Relaxed structures from a DFT study of N on O's site in TiO2 (I41/amd)

They can include metastable forms, forms that only their symmetry keeps from distorting, and reference structures, such as a clean host or a free molecule. Many lattices were held, and may come from another functional. Learned potentials proposed many of the starting structures, and made any amorphous part.

A supercell with the defect (1 N, 47 O and 24 Ti atoms, charge -1), relaxed in r2SCAN:
72
Lattice="0 0 -9.5809 7.5551 -7.5551 0 -9.4438 -1.8888 4.7904" pbc="T T T"
Ti 3.785 -4.72 -8.372
Ti 0.002 -0.955 -8.386
O 1.921 -4.732 -7.996
O -1.886 -0.957 -7.973
N 0 -4.709 -6.379
O 3.814 -4.716 -6.414
O 0 -0.954 -6.393
O -3.778 -0.939 -6.399
Ti 1.888 -8.496 -5.983
Ti -1.837 -4.731 -5.997
Ti 1.84 -4.719 -5.996
Ti -1.886 -0.953 -5.983
O -1.932 -6.622 -5.571
O 1.917 -6.618 -5.57
O 5.669 -6.614 -5.577
O -5.686 -2.829 -5.576
O -1.932 -2.825 -5.569
O 1.919 -2.821 -5.57
O -1.865 -8.511 -3.997
O 1.893 -8.504 -3.998
O -5.642 -4.723 -4.003
O -1.884 -4.724 -3.987
O 1.898 -4.724 -3.988
O -1.878 -0.942 -3.998
Ti -1.887 -6.608 -3.597
Ti 1.886 -6.599 -3.594
Ti 5.665 -6.611 -3.593
Ti -5.667 -2.831 -3.593
Ti -1.888 -2.843 -3.596
Ti 1.885 -2.832 -3.597
O -3.757 -6.628 -3.194
O 0.008 -6.62 -3.192
O 3.782 -6.623 -3.182
O -7.553 -2.852 -3.18
O -3.78 -2.835 -3.182
O -0.006 -2.836 -3.193
O -1.882 -6.611 -1.608
O 1.893 -6.613 -1.606
O 5.665 -6.616 -1.607
O -5.666 -2.814 -1.606
O -1.894 -2.819 -1.606
O 1.881 -2.821 -1.609
Ti -3.789 -6.61 -1.199
Ti -0.008 -6.579 -1.193
Ti 3.773 -6.61 -1.197
Ti 0.009 -2.867 -1.194
Ti -7.549 -2.827 -1.188
Ti -3.77 -2.838 -1.197
O -0.007 -8.498 -0.784
O -3.781 -4.717 -0.796
O -0.005 -4.721 -0.837
O 3.77 -4.725 -0.796
O -3.784 -0.944 -0.784
O -0.008 -0.945 -0.784
O -3.788 -6.613 0.787
O 0.008 -6.607 0.781
O 3.799 -6.615 0.788
O -7.559 -2.825 0.795
O -3.782 -2.832 0.789
O 0.007 -2.839 0.781
Ti -0.004 -8.484 1.193
Ti -3.788 -4.72 1.21
Ti -3.778 -0.942 1.198
Ti -0.001 -4.719 1.291
O -1.888 -8.496 1.609
O 1.889 -8.5 1.608
O -5.684 -4.725 1.596
O -1.918 -4.738 1.585
O -0.001 -8.477 3.187
O -3.815 -4.707 3.167
Ti -1.89 -8.511 3.601
Ti -5.653 -4.727 3.591

A supercell with the defect (1 N, 47 O and 24 Ti atoms, charge -1), relaxed in HSE06:
72
Lattice="0 0 -9.5809 7.5551 -7.5551 0 -9.4438 -1.8888 4.7904" pbc="T T T"
Ti 3.784 -4.719 -8.372
Ti 0.002 -0.956 -8.388
O 1.923 -4.73 -7.984
O -1.886 -0.958 -7.963
N 0 -4.711 -6.391
O 3.817 -4.717 -6.423
O 0 -0.951 -6.403
O -3.778 -0.94 -6.408
Ti 1.888 -8.496 -5.983
Ti -1.832 -4.731 -5.996
Ti 1.836 -4.719 -5.994
Ti -1.885 -0.953 -5.983
O -1.925 -6.622 -5.561
O 1.912 -6.62 -5.56
O 5.671 -6.614 -5.567
O -5.685 -2.829 -5.566
O -1.925 -2.823 -5.559
O 1.914 -2.82 -5.561
O -1.869 -8.51 -4.006
O 1.894 -8.505 -4.007
O -5.644 -4.723 -4.013
O -1.881 -4.723 -3.996
O 1.892 -4.724 -3.997
O -1.881 -0.941 -4.007
Ti -1.888 -6.609 -3.596
Ti 1.886 -6.599 -3.593
Ti 5.666 -6.611 -3.593
Ti -5.668 -2.831 -3.593
Ti -1.887 -2.843 -3.595
Ti 1.886 -2.832 -3.596
O -3.755 -6.625 -3.186
O 0.009 -6.622 -3.182
O 3.783 -6.62 -3.173
O -7.554 -2.849 -3.171
O -3.78 -2.836 -3.173
O -0.007 -2.832 -3.183
O -1.881 -6.61 -1.617
O 1.895 -6.612 -1.615
O 5.667 -6.615 -1.616
O -5.667 -2.817 -1.616
O -1.895 -2.823 -1.615
O 1.88 -2.824 -1.618
Ti -3.791 -6.609 -1.199
Ti -0.009 -6.577 -1.194
Ti 3.773 -6.609 -1.197
Ti 0.01 -2.87 -1.194
Ti -7.55 -2.826 -1.188
Ti -3.77 -2.839 -1.198
O -0.005 -8.499 -0.774
O -3.781 -4.717 -0.785
O -0.004 -4.722 -0.835
O 3.771 -4.725 -0.785
O -3.783 -0.944 -0.775
O -0.007 -0.944 -0.775
O -3.787 -6.612 0.777
O 0.006 -6.607 0.772
O 3.799 -6.615 0.779
O -7.559 -2.825 0.786
O -3.784 -2.831 0.78
O 0.007 -2.839 0.771
Ti -0.004 -8.484 1.191
Ti -3.787 -4.721 1.209
Ti -3.779 -0.943 1.198
Ti -0.001 -4.72 1.292
O -1.887 -8.497 1.618
O 1.889 -8.498 1.617
O -5.686 -4.725 1.604
O -1.919 -4.734 1.598
O 0 -8.481 3.178
O -3.819 -4.709 3.158
Ti -1.89 -8.511 3.602
Ti -5.652 -4.727 3.59

A supercell with the defect (1 N, 47 O and 24 Ti atoms, charge -1), relaxed in PBEsol:
72
Lattice="0 0 -9.5809 7.5551 -7.5551 0 -9.4438 -1.8888 4.7904" pbc="T T T"
Ti 3.788 -4.718 -8.372
Ti 0.001 -0.953 -8.385
O 1.921 -4.738 -7.996
O -1.886 -0.96 -7.972
N 0 -4.703 -6.376
O 3.814 -4.711 -6.416
O -3.779 -0.936 -6.399
O -0.001 -0.947 -6.394
Ti 1.889 -8.497 -5.983
Ti -1.838 -4.733 -6
Ti 1.843 -4.72 -5.999
Ti -1.885 -0.954 -5.982
O -1.931 -6.621 -5.571
O 1.91 -6.617 -5.571
O 5.665 -6.614 -5.575
O -5.691 -2.829 -5.574
O -1.932 -2.825 -5.57
O 1.912 -2.821 -5.571
O -1.86 -8.511 -3.999
O 1.897 -8.504 -3.999
O -5.639 -4.723 -4.004
O -1.884 -4.725 -3.988
O 1.904 -4.724 -3.99
O -1.874 -0.943 -4
Ti -1.885 -6.607 -3.598
Ti 1.885 -6.597 -3.595
Ti 5.664 -6.61 -3.594
Ti -5.668 -2.829 -3.593
Ti -1.888 -2.843 -3.597
Ti 1.881 -2.833 -3.598
O -3.755 -6.634 -3.194
O 0.009 -6.623 -3.19
O 3.783 -6.628 -3.182
O -7.553 -2.854 -3.179
O -3.78 -2.838 -3.181
O -0.006 -2.84 -3.192
O -1.882 -6.608 -1.609
O 1.893 -6.608 -1.607
O 5.665 -6.611 -1.608
O -5.666 -2.812 -1.607
O -1.894 -2.816 -1.608
O 1.879 -2.817 -1.61
Ti -3.787 -6.611 -1.199
Ti -0.007 -6.58 -1.191
Ti 3.774 -6.61 -1.197
Ti 0.009 -2.867 -1.192
Ti -7.548 -2.826 -1.187
Ti -3.768 -2.839 -1.198
O -0.009 -8.497 -0.783
O -3.784 -4.717 -0.794
O -0.009 -4.721 -0.831
O 3.767 -4.724 -0.794
O -3.788 -0.944 -0.783
O -0.013 -0.945 -0.783
O -3.784 -6.613 0.786
O 0.012 -6.607 0.783
O 3.803 -6.615 0.786
O -7.556 -2.826 0.794
O -3.777 -2.832 0.788
O 0.011 -2.84 0.782
Ti -0.005 -8.484 1.194
Ti -3.791 -4.719 1.209
Ti -3.78 -0.941 1.198
Ti -0.002 -4.718 1.294
O -1.887 -8.502 1.61
O 1.89 -8.505 1.609
O -5.685 -4.728 1.596
O -1.917 -4.744 1.586
O -0.001 -8.477 3.186
O -3.816 -4.7 3.166
Ti -1.89 -8.512 3.601
Ti -5.654 -4.728 3.59

A supercell with the defect (1 N, 47 O and 24 Ti atoms, charge -1), relaxed in RPBE:
72
Lattice="0 0 -9.5809 7.5551 -7.5551 0 -9.4438 -1.8888 4.7904" pbc="T T T"
Ti 3.787 -4.718 -8.37
Ti 0.001 -0.954 -8.385
O 1.919 -4.733 -8.009
O -1.886 -0.957 -7.983
N 0 -4.705 -6.367
O 3.812 -4.715 -6.405
O 0 -0.954 -6.383
O -3.779 -0.937 -6.388
Ti 1.889 -8.497 -5.983
Ti -1.838 -4.733 -6
Ti 1.843 -4.72 -5.998
Ti -1.885 -0.954 -5.982
O -1.939 -6.621 -5.581
O 1.916 -6.617 -5.582
O 5.669 -6.614 -5.587
O -5.692 -2.828 -5.586
O -1.936 -2.827 -5.581
O 1.921 -2.821 -5.582
O -1.858 -8.511 -3.987
O 1.893 -8.504 -3.988
O -5.635 -4.723 -3.993
O -1.884 -4.725 -3.975
O 1.901 -4.724 -3.977
O -1.874 -0.943 -3.989
Ti -1.886 -6.608 -3.597
Ti 1.885 -6.598 -3.594
Ti 5.664 -6.611 -3.594
Ti -5.668 -2.829 -3.593
Ti -1.889 -2.843 -3.597
Ti 1.882 -2.831 -3.598
O -3.757 -6.635 -3.205
O 0.008 -6.623 -3.202
O 3.782 -6.629 -3.193
O -7.552 -2.857 -3.19
O -3.78 -2.834 -3.193
O -0.006 -2.838 -3.204
O -1.883 -6.611 -1.597
O 1.892 -6.613 -1.596
O 5.665 -6.615 -1.597
O -5.665 -2.81 -1.595
O -1.893 -2.815 -1.597
O 1.881 -2.816 -1.598
Ti -3.787 -6.61 -1.198
Ti -0.007 -6.58 -1.191
Ti 3.773 -6.61 -1.197
Ti 0.01 -2.867 -1.192
Ti -7.547 -2.826 -1.187
Ti -3.768 -2.839 -1.197
O -0.011 -8.498 -0.795
O -3.782 -4.717 -0.807
O -0.007 -4.721 -0.845
O 3.767 -4.724 -0.807
O -3.786 -0.944 -0.794
O -0.01 -0.944 -0.795
O -3.789 -6.613 0.798
O 0.014 -6.606 0.792
O 3.801 -6.615 0.798
O -7.559 -2.825 0.806
O -3.777 -2.833 0.799
O 0.008 -2.84 0.791
Ti -0.005 -8.483 1.194
Ti -3.791 -4.719 1.211
Ti -3.779 -0.941 1.198
Ti -0.001 -4.718 1.297
O -1.888 -8.496 1.598
O 1.889 -8.505 1.597
O -5.684 -4.725 1.585
O -1.915 -4.746 1.573
O -0.002 -8.472 3.197
O -3.813 -4.7 3.176
Ti -1.89 -8.513 3.601
Ti -5.654 -4.728 3.591
